Relaxed structures from a DFT study of these cases:
- Al on Ga's site with added H near the interface of amorphous Al2O3 on amorphous InGa3Zn2O8
- Al on Ga's site near the interface of amorphous Al2O3 on amorphous InGa3Zn2O8

They can include metastable forms and reference structures, such as a clean host or a free molecule. Learned potentials proposed many of the starting structures, and made any amorphous part.

A periodic cell (Al53Ga29HIn10O158Zn20, charge +1), relaxed in r2SCAN:
271
Lattice="11 0 0 0 11 0 0 0 25.3497" pbc="T T T"
Ga 8.358 3.894 0.234
O 7.861 9.371 0.234
O 0.276 9.901 0.286
In 2.51 3.899 0.436
Zn 7.55 0.32 0.71
Zn 3.595 0.681 0.676
O 5.621 7.194 0.765
Ga 9.581 9.084 0.931
Ga 5.54 5.228 0.957
Ga 3.425 7.335 1.002
O 5.784 3.183 1.21
O 3.683 5.466 1.165
O 8.942 5.452 1.174
In 10.973 6.183 1.242
O 1.506 7.721 1.2
O 8.965 2.814 1.627
O 2.982 2.289 1.683
Zn 10.914 2.866 1.693
O 3.283 10.113 1.733
O 0.358 0.984 1.764
Zn 1.436 9.701 1.9
O 8.98 10.546 2.146
O 6.269 0.343 2.187
O 0.774 4.46 2.33
O 9.866 7.79 2.336
Ga 6.034 2.087 2.62
O 6.013 5.491 2.799
Zn 8.306 6.403 2.776
O 3.924 7.824 2.776
O 7.263 7.989 3.137
Ga 10.289 0.374 3.155
Zn 8.666 3.69 3.274
Ga 5.62 7.275 3.295
Ga 3.847 9.866 3.448
Ga 2.813 2.002 3.462
In 7.286 10.007 3.473
O 0.375 9.828 3.61
O 4.642 2.533 3.869
Zn 4.771 4.565 3.893
O 0.957 6.713 3.888
O 7.269 2.446 3.958
Ga 10.716 8.064 3.964
O 2.858 0.339 4.149
Ga 1.259 4.811 4.077
O 10.015 1.841 4.294
O 8.733 5.24 4.326
Zn 2.809 7.124 4.308
O 5.412 9.779 4.404
O 1.742 2.939 4.588
O 3.108 5.194 4.678
O 8.649 10.676 4.946
O 2.941 8.899 5.044
O 5.15 7.213 5.141
Zn 1.594 10.327 5.133
Ga 8.323 1.526 5.216
Ga 5.505 2.45 5.556
O 5.922 4.259 5.622
O 10.079 8.003 5.662
Zn 10.728 2.903 5.846
O 0.529 4.704 5.837
Ga 4.612 8.842 5.952
O 6.674 1.161 6.144
In 7.838 4.982 6.228
Zn 4.839 5.84 6.388
O 8.775 2.876 6.511
In 2.463 3.856 6.511
Zn 10.758 6.322 6.604
O 4.057 2.416 6.73
In 9.156 9.584 6.694
O 0.588 10.277 6.733
O 4.551 10.421 7
O 7.131 9.164 7.238
Ga 6.323 10.802 7.375
O 0.969 2.47 7.453
O 9.191 5.78 7.539
O 1.319 7.013 7.579
Zn 1.526 0.611 7.739
O 3.678 5.068 7.734
O 6.336 5.999 7.656
O 4.233 8.025 7.773
Ga 0.874 8.729 7.81
O 8.89 0.264 8.084
Ga 4.445 1.896 8.442
In 8.036 2.207 8.482
O 10.117 8.836 8.49
O 6.123 1.137 8.713
Zn 2.942 6.689 8.661
In 6.209 7.811 8.732
Ga 3.875 9.754 8.677
O 3.145 0.703 8.874
Ga 5.439 4.819 8.949
O 2.056 9.454 8.971
O 7.114 3.976 9.084
Ga 0.373 2.748 9.215
Zn 8.751 5.101 9.258
O 9.656 3.242 9.552
O 5.495 9.659 9.647
O 0.263 0.886 9.731
O 4.495 3.269 9.657
O 1.618 3.973 9.838
Ga 9.601 10.956 9.796
Ga 9.454 7.935 9.917
O 4.849 6.264 9.985
O 7.741 7.299 10.089
Zn 1.927 0.025 10.353
O 10.064 6.285 10.519
Zn 6.291 0.225 10.564
O 8.209 1.013 10.563
Ga 3.093 3.332 10.826
O 2.341 6.876 10.772
O 9.776 9.489 10.999
In 0.804 5.383 11.228
O 3.027 9.815 11.346
H 6.39 7.245 11.381
O 2.453 1.74 11.502
Al 4.092 6.416 11.611
In 9.177 2.569 11.688
Zn 8.454 6.253 11.878
O 5.312 1.036 12.041
O 3.529 4.701 12.017
Ga 2.201 8.366 12.001
O 0.004 3.533 12.081
O 8.208 4.427 12.151
O 5.86 7.167 12.198
Zn 3.671 0.204 12.537
O 10.286 1.016 12.806
Ga 1.058 1.536 12.766
Ga 9.858 9.173 12.854
O 3.466 7.427 13.012
O 8.488 7.86 12.959
O 0.608 8.34 13.009
O 0.614 5.667 13.306
Ga 6.185 1.855 13.394
O 1.952 0.037 13.483
Ga 6.725 8.284 13.521
O 8.031 2.096 13.616
O 5.994 3.67 13.664
Zn 4.127 4.163 13.746
Al 7.827 4.064 13.846
O 6.607 10.075 13.755
Al 0.166 4.059 13.878
O 1.384 2.77 14.027
Al 0.705 7.074 14.31
O 9.707 10.023 14.46
Ga 9.452 0.942 14.593
O 9.53 3.999 14.593
O 7.51 5.627 14.744
Al 3.749 7.502 14.828
O 4.217 5.706 15.017
O 5.783 7.609 15.023
O 5.527 1.362 15.107
O 3.395 9.31 15.078
Al 2.031 10.481 15.131
O 2.102 6.816 15.291
Al 6.502 10.856 15.31
O 10.332 7.288 15.352
O 3.324 3.436 15.495
Al 5.897 5.786 15.608
Al 8.764 6.506 15.749
Al 1.523 2.511 15.806
O 0.848 4.302 15.819
O 8.088 0.376 15.918
O 10.574 1.904 15.874
Al 2.555 5.132 15.852
O 2.346 0.955 16.034
Al 9.972 9.006 15.984
O 0.714 9.66 16.028
O 8.277 8.236 16.077
Al 4.824 2.702 16.156
Al 9.849 3.56 16.381
O 5.871 4.127 16.459
O 5.771 9.8 16.487
Al 6.618 8.223 16.735
Al 4.105 9.371 16.722
O 9.031 5.178 16.919
O 8.156 2.865 16.96
O 4.117 7.65 16.986
O 6.743 6.388 17.145
Al 7.374 4.409 17.371
Al 8.044 1.206 17.488
O 2.655 5.301 17.597
O 2.966 10.206 17.648
O 4.398 1.961 17.658
O 1.636 2.586 17.751
Al 1.216 9.637 17.762
Al 2.773 1.038 17.911
Al 2.946 6.979 18.135
O 10.265 9.133 18.079
O 10.412 3.481 18.185
O 1.486 7.967 18.216
O 6.613 0.613 18.327
Al 1.291 4.343 18.361
O 9.453 0.825 18.484
Al 0.015 1.814 18.528
O 6.923 8.546 18.459
O 0.992 0.229 18.568
O 0.214 5.738 18.578
Al 9.556 5.07 18.949
Al 7.336 6.845 18.93
Al 10.847 7.444 18.944
O 7.596 4.798 19.08
O 9.086 6.88 19.056
Al 5.224 1.57 19.214
Al 9.545 10.255 19.343
Al 6.463 10.069 19.393
O 4.808 9.362 19.649
O 3.485 0.953 19.666
O 3.545 6.803 19.765
O 6.055 2.923 20.13
O 1.978 4.25 20.075
O 6.045 6.45 20.084
O 0.569 1.913 20.238
O 8.052 10.083 20.226
Al 1.082 0.163 20.472
Al 6.228 4.712 20.534
O 5.801 0.474 20.625
Al 4.992 7.841 20.635
O 2.198 9.752 20.588
O 9.871 4.716 20.671
O 0.275 7.511 20.666
Al 3.874 10.489 20.676
Al 3.029 5.508 20.825
O 10.538 10.33 20.764
Al 1.392 3.037 21.255
O 4.457 4.617 21.399
Al 6.657 1.827 21.489
Al 0.124 5.843 21.536
Al 1.815 8.161 21.533
O 6.337 8.591 21.61
O 1.88 6.257 21.927
O 3.678 8.189 21.887
Al 7.697 9.576 21.895
O 8.338 2.353 21.977
O 7.272 4.89 22.035
Al 8.961 4.221 22.149
O 1.097 0.418 22.268
O 2.772 2.458 22.261
O 0.485 3.982 22.399
O 4.003 10.933 22.487
Al 10.716 10.187 22.589
Al 4.212 3.406 22.675
O 9.188 9.064 22.72
O 5.705 2.471 22.85
O 9.86 6.045 22.767
O 7.19 0.105 22.854
Al 2.569 0.829 23.048
O 0.905 8.838 23.038
Al 8.528 1.363 23.466
Al 6.655 5.77 23.454
O 5.079 6.39 23.469
Al 4.286 7.911 23.49
Al 5.461 10.803 23.532
Al 9.32 7.481 23.554
O 10.031 0.482 23.878
O 9.318 3.779 23.952
Al 0.085 3.972 24.079
O 7.654 7.116 24.054
O 5.455 9.142 24.155
O 4.101 3.493 24.437
O 2.956 8.021 24.645
O 2.151 0.558 24.702
Al 5.758 2.6 24.773
O 6.693 4.579 24.835
Al 1.127 8.395 24.785
O 5.175 0.868 24.907
O 7.586 1.92 24.874
O 0.971 5.172 25.003
O 10.338 7.705 24.996
O 0.553 2.602 25.095
Al 6.647 8.195 25.08
Al 0.442 0.756 25.236

A periodic cell (Al53Ga29HIn10O158Zn20, charge +1), relaxed in r2SCAN:
271
Lattice="11 0 0 0 11 0 0 0 25.3497" pbc="T T T"
Ga 8.362 3.894 0.226
O 7.86 9.381 0.24
O 0.281 9.908 0.293
In 2.513 3.9 0.426
Zn 7.528 0.325 0.706
Zn 3.596 0.691 0.678
O 5.63 7.194 0.772
Ga 9.583 9.097 0.928
Ga 5.543 5.224 0.95
Ga 3.428 7.333 0.997
O 5.785 3.183 1.205
O 3.686 5.465 1.159
O 8.942 5.455 1.168
In 10.971 6.193 1.239
O 1.51 7.724 1.2
O 8.967 2.82 1.627
O 2.98 2.299 1.687
Zn 10.914 2.885 1.681
O 3.281 10.128 1.744
O 0.366 1.004 1.755
Zn 1.439 9.687 1.908
O 6.266 0.357 2.196
O 8.986 10.556 2.161
O 0.765 4.476 2.334
O 9.861 7.804 2.328
Ga 6.024 2.102 2.627
O 6.011 5.486 2.793
Zn 8.307 6.415 2.767
O 3.923 7.824 2.768
Ga 10.309 0.394 3.139
O 7.26 7.997 3.122
Zn 8.645 3.71 3.259
Ga 5.62 7.274 3.27
Ga 2.799 2.022 3.467
Ga 3.851 9.896 3.455
In 7.293 10.012 3.465
O 0.374 9.84 3.62
O 4.63 2.565 3.868
Zn 4.742 4.605 3.892
O 0.926 6.737 3.891
O 7.258 2.466 3.964
Ga 10.683 8.087 3.97
Ga 1.237 4.833 4.082
O 2.853 0.362 4.162
O 10.014 1.818 4.313
O 8.719 5.25 4.316
Zn 2.779 7.145 4.282
O 5.421 9.797 4.405
O 1.732 2.965 4.594
O 3.087 5.228 4.686
O 2.956 8.91 5.02
O 8.564 10.675 5.013
O 5.184 7.211 5.131
Zn 1.6 10.324 5.145
Ga 8.317 1.538 5.216
Ga 5.481 2.509 5.555
O 5.889 4.312 5.627
O 10.004 8.02 5.65
O 0.51 4.735 5.839
Zn 10.69 2.948 5.854
Ga 4.627 8.823 5.924
O 6.656 1.245 6.174
In 7.804 5.006 6.217
Zn 4.8 5.891 6.423
O 8.761 2.889 6.507
In 2.438 3.895 6.52
Zn 10.733 6.364 6.607
O 4.042 2.455 6.738
In 9.095 9.561 6.739
O 0.635 10.267 6.768
O 4.527 10.436 6.94
O 7.059 9.197 7.345
Ga 6.292 10.843 7.3
O 0.935 2.525 7.464
O 9.165 5.774 7.509
O 1.314 7.073 7.521
Zn 1.45 0.68 7.721
O 6.285 6.039 7.704
O 3.634 5.107 7.766
O 4.189 8.04 7.757
Ga 0.864 8.758 7.897
O 8.916 0.28 8.088
Ga 4.425 1.907 8.441
In 8.013 2.189 8.476
O 10.099 8.854 8.512
Ga 3.802 9.777 8.549
O 6.075 1.075 8.73
Zn 2.838 6.674 8.743
O 3.104 0.707 8.818
In 6.096 7.83 8.85
Ga 5.407 4.838 8.948
O 7.086 3.967 9.049
O 2.051 9.437 9.11
Ga 0.356 2.748 9.242
Zn 8.746 5.079 9.236
O 9.629 3.212 9.557
O 0.273 0.881 9.74
O 4.476 3.274 9.654
Ga 9.602 10.941 9.814
O 1.595 3.967 9.874
O 5.184 9.639 9.855
O 4.819 6.279 10.046
Ga 9.45 7.928 9.953
O 7.704 7.462 10.064
Zn 1.988 0.067 10.357
O 9.939 6.219 10.41
Zn 6.254 0.225 10.581
O 8.175 0.98 10.564
O 1.989 6.906 10.614
Ga 3.087 3.373 10.846
H 3.972 9.544 10.937
O 9.833 9.483 11.014
In 0.632 5.373 11.2
O 2.464 1.73 11.493
O 3.14 9.758 11.48
In 9.131 2.569 11.688
Zn 7.884 6.298 11.732
Al 4.535 6.292 11.811
Ga 2.199 8.168 11.934
O 3.662 4.678 12.035
O 5.302 1.042 12.081
O 10.996 3.48 12.091
O 8.205 4.438 12.133
O 6.094 6.827 12.431
Zn 3.661 0.326 12.686
Ga 1.012 1.571 12.733
O 10.266 1 12.789
O 3.573 7.382 12.911
Ga 9.866 9.126 12.864
O 8.543 7.822 12.969
O 0.673 8.343 13.023
O 0.618 5.652 13.287
Ga 6.212 1.869 13.416
O 1.926 0.046 13.452
Ga 6.776 8.194 13.536
O 8.048 2.093 13.621
O 6.015 3.673 13.691
O 6.59 10 13.748
Zn 4.126 4.101 13.785
Al 7.848 4.098 13.833
Al 0.181 4.057 13.89
O 1.414 2.767 14.011
Al 0.705 7.057 14.298
O 9.734 10.009 14.464
Ga 9.457 0.92 14.582
O 9.542 4.006 14.596
O 7.522 5.611 14.789
Al 3.786 7.486 14.782
O 4.231 5.687 15.008
O 3.401 9.296 15.037
O 5.525 1.334 15.101
O 5.784 7.6 15.077
Al 2.016 10.457 15.103
O 2.134 6.807 15.229
Al 6.503 10.814 15.285
O 10.359 7.274 15.371
O 3.338 3.414 15.509
Al 5.902 5.776 15.623
Al 8.79 6.491 15.748
Al 1.536 2.498 15.795
O 0.871 4.298 15.798
Al 2.571 5.132 15.842
O 8.082 0.362 15.901
O 10.582 1.9 15.855
O 2.347 0.931 16.009
Al 9.981 8.99 15.988
O 0.725 9.64 16.027
O 8.288 8.214 16.085
Al 4.842 2.681 16.166
Al 9.841 3.544 16.379
O 5.867 4.114 16.48
O 5.773 9.794 16.495
Al 6.62 8.208 16.738
Al 4.105 9.354 16.693
O 9.045 5.168 16.934
O 8.158 2.856 16.956
O 4.106 7.643 16.99
O 6.742 6.368 17.174
Al 7.378 4.407 17.375
Al 8.045 1.192 17.473
O 2.653 5.3 17.587
O 2.976 10.19 17.633
O 4.401 1.934 17.657
O 1.646 2.571 17.736
Al 1.227 9.623 17.757
Al 2.779 1.017 17.9
Al 2.95 6.973 18.139
O 10.27 9.122 18.077
O 10.425 3.468 18.176
O 1.487 7.956 18.221
O 6.621 0.608 18.33
Al 1.298 4.332 18.354
O 9.46 0.811 18.467
Al 0.024 1.801 18.518
O 6.934 8.54 18.461
O 1.004 0.217 18.56
O 0.222 5.726 18.588
Al 9.561 5.06 18.948
Al 7.343 6.838 18.932
Al 10.85 7.434 18.946
O 7.606 4.779 19.09
O 9.092 6.87 19.064
Al 5.226 1.557 19.216
Al 9.547 10.245 19.338
Al 6.469 10.062 19.384
O 3.485 0.937 19.664
O 4.819 9.352 19.658
O 3.553 6.793 19.767
O 6.051 2.914 20.133
O 1.992 4.237 20.067
O 6.055 6.443 20.09
O 0.577 1.904 20.229
O 8.055 10.077 20.226
Al 1.092 0.155 20.464
Al 6.237 4.703 20.531
O 5.803 0.464 20.627
Al 5 7.831 20.639
O 2.203 9.741 20.587
O 9.876 4.706 20.673
O 0.276 7.506 20.669
Al 3.88 10.477 20.677
Al 3.035 5.497 20.823
O 10.543 10.327 20.757
Al 1.399 3.028 21.247
O 4.465 4.614 21.403
Al 6.659 1.819 21.487
Al 0.129 5.837 21.533
Al 1.82 8.152 21.532
O 6.343 8.576 21.626
O 1.885 6.249 21.922
O 3.683 8.181 21.888
Al 7.7 9.569 21.894
O 8.34 2.346 21.975
O 7.276 4.885 22.037
Al 8.96 4.21 22.145
O 1.103 0.413 22.262
O 2.78 2.45 22.254
O 0.499 3.977 22.394
O 4.008 10.925 22.489
Al 10.722 10.184 22.582
Al 4.218 3.399 22.67
O 9.194 9.063 22.718
O 9.872 6.04 22.772
O 7.195 0.1 22.856
O 5.709 2.461 22.85
Al 2.574 0.824 23.043
O 0.911 8.837 23.038
Al 8.533 1.358 23.465
Al 6.661 5.772 23.452
O 5.084 6.39 23.484
Al 4.293 7.912 23.491
Al 5.466 10.8 23.534
Al 9.329 7.48 23.551
O 10.039 0.482 23.875
O 9.324 3.774 23.946
Al 0.09 3.982 24.07
O 7.662 7.116 24.057
O 5.459 9.142 24.162
O 4.105 3.488 24.433
O 2.96 8.025 24.645
O 2.157 0.562 24.699
Al 5.763 2.598 24.77
O 6.698 4.578 24.831
Al 1.131 8.4 24.784
O 5.183 0.863 24.913
O 7.591 1.921 24.871
O 0.972 5.179 25.002
O 10.342 7.714 24.995
O 0.56 2.611 25.089
Al 6.654 8.195 25.082
Al 0.449 0.763 25.23

A periodic cell (Al53Ga29HIn10O158Zn20, charge +1), relaxed in r2SCAN:
271
Lattice="11 0 0 0 11 0 0 0 25.3497" pbc="T T T"
Ga 8.366 3.87 0.22
O 7.862 9.368 0.24
O 0.298 9.898 0.292
In 2.527 3.889 0.435
Zn 7.549 0.332 0.697
Zn 3.623 0.632 0.684
O 5.617 7.177 0.739
Ga 9.594 9.082 0.912
Ga 5.548 5.222 0.99
Ga 3.458 7.33 1.03
O 8.952 5.433 1.132
O 5.799 3.176 1.222
O 3.689 5.453 1.172
In 10.974 6.183 1.207
O 1.523 7.709 1.202
O 8.982 2.773 1.597
O 3 2.259 1.666
Zn 10.924 2.868 1.664
O 3.313 10.052 1.738
O 0.381 0.989 1.773
Zn 1.456 9.667 1.91
O 8.992 10.538 2.134
O 6.263 0.332 2.171
O 0.772 4.468 2.292
O 9.851 7.776 2.302
Ga 5.997 2.068 2.635
Zn 8.289 6.335 2.74
O 5.984 5.473 2.845
O 3.94 7.772 2.835
Ga 10.297 0.368 3.143
O 7.271 7.919 3.177
Zn 8.687 3.547 3.288
Ga 2.781 1.967 3.441
Ga 5.621 7.239 3.438
In 7.289 9.957 3.405
Ga 3.864 9.799 3.469
O 0.374 9.813 3.604
O 4.601 2.514 3.877
Zn 4.723 4.546 3.927
O 0.928 6.731 3.905
Ga 10.672 8.066 3.94
O 7.219 2.398 3.992
Ga 1.213 4.816 4.042
O 2.881 0.301 4.128
O 9.914 1.8 4.287
O 8.711 5.146 4.268
Zn 2.777 7.118 4.39
O 5.45 9.688 4.386
O 1.679 2.91 4.534
O 3.045 5.177 4.659
O 8.57 10.608 4.952
O 3.018 8.874 5.109
Zn 1.636 10.27 5.12
Ga 8.219 1.43 5.263
O 5.18 7.132 5.28
Ga 5.421 2.375 5.58
O 9.945 7.972 5.603
O 5.835 4.205 5.679
Zn 10.655 2.863 5.788
O 0.418 4.675 5.765
Ga 4.759 8.83 6.016
In 7.77 4.869 6.128
O 6.571 1.089 6.196
O 8.702 2.798 6.533
In 2.355 3.85 6.465
Zn 10.614 6.282 6.528
Zn 4.771 5.766 6.552
In 8.871 9.401 6.648
O 3.94 2.398 6.716
O 0.558 10.345 6.662
O 4.519 10.388 7.05
O 6.858 8.999 7.151
O 0.887 2.45 7.378
O 9.032 5.733 7.435
O 1.117 7.122 7.423
Zn 1.555 0.637 7.627
Ga 6.31 10.758 7.577
O 3.397 5.104 7.723
Ga 0.725 8.832 7.743
O 6.188 5.862 7.878
O 4.165 7.966 7.955
O 8.48 0.114 8.059
Ga 4.349 1.903 8.424
In 7.961 2.208 8.511
Zn 2.672 6.73 8.483
O 9.978 8.971 8.485
Ga 3.801 9.729 8.696
O 6.025 1.228 8.768
O 3.063 0.69 8.868
In 6.103 7.735 8.912
O 1.96 9.394 8.956
Ga 0.28 2.662 9.132
Ga 5.524 4.742 9.242
Zn 8.698 5.175 9.248
O 7.153 3.916 9.391
O 9.611 3.209 9.529
O 0.129 0.793 9.577
O 5.533 9.747 9.562
O 4.373 3.273 9.662
Ga 9.487 10.842 9.684
O 1.493 3.87 9.824
Ga 9.512 7.906 9.939
O 7.82 7.21 9.975
O 10.205 6.25 10.131
O 4.986 6.128 10.349
Zn 1.777 10.95 10.286
O 8.182 0.977 10.543
Zn 6.256 0.27 10.602
O 2.198 6.79 10.711
Ga 2.931 3.201 10.792
O 9.806 9.462 10.995
In 0.593 5.268 11.193
O 3.019 9.792 11.261
O 2.315 1.61 11.447
Al 3.688 6.143 11.495
In 9.085 2.596 11.644
Zn 7.726 6.441 11.841
Ga 2.221 8.335 11.917
O 5.264 1.044 12.084
O 10.918 3.468 12.122
O 3.274 4.518 12.059
O 8.227 4.604 12.142
O 6.256 7.762 12.229
H 5.297 7.686 12.337
Zn 3.607 0.199 12.48
O 10.228 0.958 12.793
Ga 0.985 1.485 12.786
O 3.623 7.366 12.837
Ga 9.946 9.22 12.861
O 0.692 8.344 12.986
O 8.662 7.878 13.071
O 0.595 5.652 13.261
Ga 6.203 1.835 13.424
O 1.929 10.997 13.472
O 8.044 2.161 13.594
O 6.006 3.68 13.589
Zn 4.158 4.134 13.727
Ga 7.019 8.532 13.731
Al 7.842 4.13 13.803
Al 0.164 4.055 13.891
O 6.759 10.311 13.877
O 1.384 2.746 14.003
Al 0.708 7.061 14.262
O 9.772 10.042 14.5
Ga 9.459 0.948 14.602
O 9.526 4.051 14.61
O 7.509 5.661 14.745
Al 3.824 7.51 14.734
O 4.28 5.73 14.949
O 5.834 7.686 15.041
O 3.449 9.304 15.017
Al 2.071 10.479 15.125
O 5.565 1.455 15.174
O 2.168 6.825 15.155
O 10.406 7.297 15.388
O 3.339 3.472 15.483
Al 6.54 10.985 15.456
Al 5.923 5.852 15.617
Al 8.822 6.514 15.687
Al 1.54 2.529 15.786
O 0.881 4.333 15.766
Al 2.581 5.165 15.809
O 10.588 1.945 15.867
O 8.157 0.441 15.992
O 2.375 0.974 16.01
O 8.301 8.251 16.027
Al 10.033 9.014 16.004
O 0.777 9.655 16.035
Al 4.835 2.776 16.188
Al 9.842 3.587 16.384
O 5.881 4.191 16.466
O 5.798 9.832 16.525
Al 4.136 9.358 16.682
Al 6.659 8.251 16.753
O 9.05 5.224 16.916
O 8.166 2.92 16.995
O 4.136 7.649 16.977
O 6.758 6.425 17.171
Al 7.388 4.477 17.374
Al 8.09 1.274 17.55
O 2.664 5.335 17.557
O 3.01 10.22 17.604
O 4.411 2.011 17.675
O 1.662 2.609 17.729
Al 1.267 9.653 17.761
Al 2.804 1.054 17.894
Al 2.976 6.994 18.135
O 10.29 9.156 18.065
O 10.446 3.51 18.172
O 1.518 7.986 18.224
O 6.638 0.648 18.328
Al 1.318 4.368 18.346
O 9.498 0.865 18.52
Al 0.059 1.842 18.521
O 6.982 8.581 18.468
O 1.037 0.248 18.554
O 0.243 5.762 18.574
Al 9.584 5.098 18.947
Al 7.37 6.873 18.948
Al 10.878 7.464 18.949
O 7.624 4.835 19.088
O 9.12 6.908 19.073
Al 5.242 1.595 19.219
Al 9.575 10.275 19.343
Al 6.489 10.092 19.404
O 4.836 9.373 19.646
O 3.509 0.957 19.654
O 3.576 6.81 19.762
O 6.086 2.942 20.129
O 2.01 4.266 20.058
O 6.076 6.475 20.098
O 0.61 1.926 20.229
O 8.084 10.126 20.23
Al 1.117 0.176 20.466
Al 6.254 4.731 20.538
O 5.821 0.492 20.623
Al 5.019 7.859 20.644
O 2.227 9.761 20.578
O 9.9 4.726 20.664
O 0.304 7.522 20.67
Al 3.902 10.499 20.672
Al 3.058 5.519 20.823
O 10.577 10.332 20.756
Al 1.429 3.052 21.244
O 4.481 4.621 21.391
Al 6.681 1.842 21.49
Al 0.152 5.85 21.537
Al 1.844 8.172 21.533
O 6.367 8.628 21.598
O 1.908 6.264 21.926
O 3.702 8.202 21.889
Al 7.73 9.6 21.895
O 8.364 2.358 21.964
O 7.298 4.895 22.038
Al 8.986 4.229 22.141
O 1.125 0.428 22.263
O 2.8 2.464 22.254
O 0.515 3.989 22.387
O 4.028 10.943 22.48
Al 10.748 10.194 22.585
Al 4.236 3.416 22.673
O 9.216 9.069 22.713
O 5.727 2.481 22.848
O 9.879 6.042 22.763
O 7.216 0.118 22.856
Al 2.596 0.836 23.049
O 0.939 8.849 23.038
O 5.1 6.391 23.431
Al 8.56 1.383 23.462
Al 6.671 5.764 23.462
Al 9.335 7.482 23.543
Al 4.299 7.905 23.496
Al 5.485 10.802 23.527
O 10.056 0.483 23.875
O 9.342 3.757 23.937
Al 0.109 3.961 24.066
O 7.671 7.115 24.051
O 5.47 9.142 24.15
O 4.115 3.491 24.434
O 2.179 0.542 24.701
O 2.978 8.01 24.657
Al 5.767 2.606 24.775
O 6.696 4.572 24.84
Al 1.157 8.394 24.785
O 5.194 0.865 24.904
O 7.598 1.93 24.863
O 0.989 5.164 24.985
O 10.361 7.711 24.977
O 0.581 2.591 25.082
Al 6.654 8.188 25.077
Al 0.472 0.747 25.238
